Relaxed structures from a DFT study of a vacancy of S beside a vacancy of S in the same plane in free-standing monolayer SnS (puckered)

They can include metastable forms and reference structures, such as a clean host or a free molecule. Learned potentials proposed many of the starting structures, and made any amorphous part.

A slab (S48Sn50, charge -2), relaxed in rev-vdW-DF2:
98
Lattice="20.2639 0 0 0 21.2164 0 0 0 19" pbc="T T F"
Sn 0.148 21.032 7.675
Sn 0.081 16.897 7.84
S 1.852 18.952 7.802
Sn 4.191 16.895 7.899
Sn 20.208 4.448 7.957
Sn 0.053 12.745 8.03
Sn 16.219 16.983 8.046
S 1.863 2.666 8.138
Sn 4.124 12.701 8.089
Sn 16.233 12.835 8.095
Sn 8.173 17.035 8.111
Sn 12.185 17.084 8.123
Sn 4.083 21.17 8.082
Sn 12.199 0.08 8.193
Sn 16.29 0.137 8.151
Sn 16.279 4.304 8.218
Sn 0.028 8.558 8.159
Sn 16.199 8.617 8.157
Sn 12.086 12.728 8.172
Sn 8.126 12.75 8.192
Sn 12.209 4.318 8.337
Sn 8.054 8.418 8.324
Sn 4.072 8.459 8.253
Sn 12.202 8.595 8.272
S 2.133 15.158 8.293
S 6.146 19.481 8.325
S 18.338 19.493 8.285
Sn 8.117 0.167 8.364
Sn 4.089 4.048 8.42
S 18.272 11.015 8.45
S 17.994 14.928 8.357
S 6.181 15.136 8.427
S 14.22 15.247 8.418
S 14.224 19.487 8.421
S 18.314 2.544 8.533
Sn 8.127 4.313 8.542
S 13.919 10.764 8.512
S 2.063 10.955 8.493
S 10.142 15.235 8.473
S 10.143 19.51 8.475
S 14.253 2.501 8.588
S 9.872 6.392 8.642
S 2.014 6.722 8.594
S 14.209 6.795 8.598
S 18.185 6.859 8.562
S 6.119 10.912 8.568
S 10.122 10.957 8.619
S 10.191 2.537 8.705
S 6.063 6.708 8.754
S 5.393 1.888 9.299
Sn 1.131 1.246 10.168
Sn 2.214 19.439 10.29
S 20.132 17.051 10.405
S 4.076 17.303 10.436
S 20.172 4.72 10.579
S 15.993 12.9 10.645
S 4.079 13.114 10.625
S 0.064 13.17 10.567
S 12.245 17.318 10.649
S 16.358 17.428 10.605
S 16.314 0.287 10.699
S 20.249 8.943 10.7
S 16.232 8.992 10.716
S 8.117 13.141 10.74
S 12.151 13.199 10.714
S 8.082 17.373 10.665
S 12.241 0.327 10.765
S 16.248 4.653 10.769
S 11.958 8.644 10.81
S 4.014 8.881 10.804
Sn 18.417 19.129 10.805
S 8.244 0.184 10.91
S 3.919 4.586 10.943
S 12.237 4.635 10.893
S 8.097 8.853 10.876
Sn 2.089 14.988 10.892
Sn 18.351 15.018 10.908
Sn 5.963 19.181 10.868
Sn 18.258 10.779 11.029
Sn 6.089 14.947 11.005
Sn 10.132 15.015 11.048
Sn 14.143 14.971 10.997
Sn 14.282 19.217 10.996
Sn 14.37 2.075 11.13
Sn 18.767 2.403 11.082
S 7.981 4.435 11.071
Sn 18.228 6.491 11.116
Sn 2.025 10.708 11.073
Sn 6.074 10.662 11.136
Sn 14.241 10.791 11.076
Sn 10.064 19.255 11.072
Sn 3.964 0.79 11.168
Sn 10.117 2.056 11.246
Sn 10.121 6.342 11.24
Sn 2.038 6.409 11.165
Sn 14.226 6.452 11.165
Sn 10.131 10.578 11.181
Sn 6 6.226 11.325
